Relaxed structures: Pt(001) on KBr(110) (rock salt structure)

The metal film is strained to fit the substrate, and the learned potential PET-MAD placed it. DFT then relaxed the substrate's upper half and the film's two nearest planes, with the rest of the film rigid.

The interface (12 Br, 12 K and 48 Pt atoms), relaxed in r2SCAN+rVV10:
72
Lattice="4.6221 6.5366 0 -9.2442 6.5366 0 0 0 26.6865" pbc="T T F"
Br -4.617 3.266 5.5
Br 0.005 3.266 5.5
K -4.625 6.532 5.529
K -0.003 6.532 5.529
K 4.619 6.532 5.529
Br -4.617 9.803 5.5
K -2.311 3.268 7.754
K 2.311 3.268 7.754
Br -6.933 6.537 7.754
Br -2.311 6.537 7.754
Br 2.311 6.537 7.754
K -2.311 9.805 7.754
Br -4.596 3.274 10.112
Br -0.031 3.281 10.119
K 4.598 6.524 10.101
Br -4.627 9.791 10.12
K -4.687 6.549 10.175
K -0.013 6.54 10.248
K -2.256 9.84 12.343
K 2.266 3.238 12.357
K -2.331 3.275 12.389
Br 2.485 6.437 12.586
Br -7.213 6.521 12.64
Br -2.496 6.659 12.6
Pt 3.001 5.769 15.052
Pt -8.174 6.391 15.082
Pt -2.736 7.481 15.081
Pt -1.973 2.014 15.305
Pt 0.719 2.569 15.277
Pt -5.062 4.169 15.258
Pt -2.367 4.701 15.306
Pt 0.295 5.264 15.253
Pt -5.409 6.889 15.252
Pt -0.028 8.002 15.253
Pt -5.819 9.602 15.29
Pt -3.139 10.19 15.305
Pt -0.415 0.886 17.166
Pt -3.531 3.086 17.227
Pt -0.816 3.634 17.232
Pt 1.886 4.2 17.194
Pt -6.621 5.279 17.182
Pt -3.908 5.824 17.202
Pt -1.217 6.378 17.182
Pt 1.507 6.888 17.176
Pt -6.986 7.989 17.198
Pt -4.266 8.524 17.192
Pt -1.601 9.065 17.192
Pt -4.7 11.31 17.152
Pt -1.979 2.004 19.165
Pt 0.717 2.549 19.165
Pt -5.06 4.183 19.165
Pt -2.364 4.728 19.165
Pt 0.332 5.273 19.165
Pt 3.029 5.817 19.165
Pt -8.141 6.362 19.165
Pt -5.445 6.907 19.165
Pt -2.749 7.452 19.165
Pt -0.053 7.996 19.165
Pt -5.83 9.631 19.165
Pt -3.134 10.175 19.165
Pt -0.438 0.915 21.127
Pt -3.519 3.094 21.127
Pt -0.823 3.639 21.127
Pt 1.873 4.183 21.127
Pt -6.601 5.273 21.127
Pt -3.905 5.817 21.127
Pt -1.208 6.362 21.127
Pt 1.488 6.907 21.127
Pt -6.986 7.996 21.127
Pt -4.29 8.541 21.127
Pt -1.594 9.086 21.127
Pt -4.675 11.265 21.127

The substrate's slab alone (12 Br and 12 K atoms), relaxed in r2SCAN+rVV10:
24
Lattice="4.6221 6.5366 0 -9.2442 6.5366 0 0 0 26.6865" pbc="T T F"
Br -4.617 3.266 5.5
Br 0.005 3.266 5.5
K -4.625 6.532 5.529
K -0.003 6.532 5.529
K 4.619 6.532 5.529
Br -4.617 9.803 5.5
K -2.311 3.268 7.754
K 2.311 3.268 7.754
Br -6.933 6.537 7.754
Br -2.311 6.537 7.754
Br 2.311 6.537 7.754
K -2.311 9.805 7.754
Br -4.609 3.271 10.11
Br -0.007 3.275 10.113
K 4.613 6.535 10.114
Br -4.622 9.799 10.12
K -4.662 6.54 10.175
K 0 6.539 10.194
K -2.312 3.271 12.326
K 2.301 3.27 12.318
K -2.284 9.81 12.311
Br -7.004 6.529 12.428
Br 2.369 6.52 12.431
Br -2.34 6.567 12.434

The substrate's slab alone (12 Br and 12 K atoms), relaxed in r2SCAN+rVV10:
24
Lattice="4.6221 6.5366 0 -9.2442 6.5366 0 0 0 26.6865" pbc="T T F"
Br -4.617 3.266 5.5
Br 0.005 3.266 5.5
K -4.625 6.532 5.529
K -0.003 6.532 5.529
K 4.619 6.532 5.529
Br -4.617 9.803 5.5
K -2.311 3.268 7.754
K 2.311 3.268 7.754
Br -6.933 6.537 7.754
Br -2.311 6.537 7.754
Br 2.311 6.537 7.754
K -2.311 9.805 7.754
K 0 0 10.065
Br -4.622 3.268 10.065
Br 0 3.268 10.065
K -4.622 6.537 10.065
K 0 6.537 10.065
Br -4.622 9.805 10.065
K -2.313 3.263 12.29
Br -6.935 6.531 12.312
Br -2.313 6.531 12.312
Br 2.309 6.531 12.312
K -6.935 9.8 12.29
K -2.313 9.8 12.29

The strained film alone (48 Pt atoms), relaxed in r2SCAN+rVV10:
48
Lattice="4.6221 6.5366 0 -9.2442 6.5366 0 0 0 26.6865" pbc="T T F"
Pt -1.991 2.01 14.413
Pt 0.705 2.554 14.413
Pt -5.073 4.188 14.413
Pt -2.376 4.733 14.413
Pt 0.32 5.278 14.413
Pt 3.016 5.823 14.413
Pt -8.154 6.367 14.413
Pt -5.458 6.912 14.413
Pt -2.761 7.457 14.413
Pt -0.065 8.001 14.413
Pt -5.843 9.636 14.413
Pt -3.147 10.18 14.413
Pt -0.447 0.925 16.357
Pt -3.528 3.104 16.357
Pt -0.832 3.649 16.357
Pt 1.864 4.194 16.357
Pt -6.61 5.283 16.357
Pt -3.913 5.828 16.357
Pt -1.217 6.373 16.357
Pt 1.479 6.917 16.357
Pt -6.995 8.007 16.357
Pt -4.299 8.552 16.357
Pt -1.602 9.096 16.357
Pt -4.684 11.275 16.357
Pt -1.983 2.022 18.326
Pt 0.714 2.567 18.326
Pt -5.064 4.201 18.326
Pt -2.368 4.746 18.326
Pt 0.329 5.291 18.326
Pt 3.025 5.835 18.326
Pt -8.145 6.38 18.326
Pt -5.449 6.925 18.326
Pt -2.753 7.469 18.326
Pt -0.057 8.014 18.326
Pt -5.834 9.648 18.326
Pt -3.138 10.193 18.326
Pt -0.442 0.933 20.289
Pt -3.523 3.112 20.289
Pt -0.827 3.656 20.289
Pt 1.869 4.201 20.289
Pt -6.605 5.29 20.289
Pt -3.908 5.835 20.289
Pt -1.212 6.38 20.289
Pt 1.484 6.925 20.289
Pt -6.99 8.014 20.289
Pt -4.294 8.559 20.289
Pt -1.597 9.103 20.289
Pt -4.679 11.282 20.289
